Relaxed surfaces of ZrScIr2 (P4/mmm)

Miller indices refer to the conventional cell with roughly a = 4.6 Å, c = 3.2 Å. A slab's termination, or an adsorbate's site, needn't be the most stable one. Unless it was free, the lattice is the bulk crystal's, which may come from another functional.

A (101) slab (24 Ir, 12 Sc and 12 Zr atoms), relaxed in r2SCAN:
48
Lattice="5.6502 0 0 0 8.873 0 0 0 31.4837" pbc="T T F"
Zr 0.621 0 7.683
Ir 3.587 0 7.899
Sc 4.349 2.317 8.822
Sc 4.349 6.556 8.822
Ir 1.452 2.102 9.127
Ir 1.452 6.771 9.127
Zr 2.362 4.437 10.113
Zr 2.498 0 10.299
Ir 5.247 0 10.307
Ir 5.186 4.437 10.381
Sc 0.61 2.211 11.624
Sc 0.61 6.662 11.624
Ir 3.425 2.241 11.69
Ir 3.425 6.632 11.69
Zr 4.448 0 13.002
Ir 1.616 4.437 12.989
Zr 4.432 4.437 12.978
Ir 1.601 0 13.06
Sc 2.641 2.22 14.367
Ir 5.46 2.217 14.391
Sc 2.641 6.653 14.367
Ir 5.46 6.656 14.391
Ir 3.696 0 15.745
Zr 0.842 4.437 15.73
Ir 3.654 4.437 15.739
Zr 0.858 0 15.753
Ir 1.89 2.219 17.093
Sc 4.709 2.216 17.117
Ir 1.89 6.654 17.093
Sc 4.709 6.657 17.117
Ir 0.099 4.437 18.424
Ir 0.084 0 18.495
Zr 2.917 0 18.506
Zr 2.902 4.437 18.482
Ir 3.925 2.195 19.794
Ir 3.925 6.678 19.794
Sc 1.089 2.225 19.86
Sc 1.089 6.648 19.86
Ir 2.164 0 21.103
Ir 2.103 4.437 21.177
Zr 4.851 4.437 21.185
Zr 4.988 0 21.371
Ir 0.247 2.335 22.357
Ir 0.247 6.538 22.357
Sc 3 2.119 22.662
Sc 3 6.754 22.662
Ir 3.762 4.437 23.585
Zr 1.079 4.437 23.801
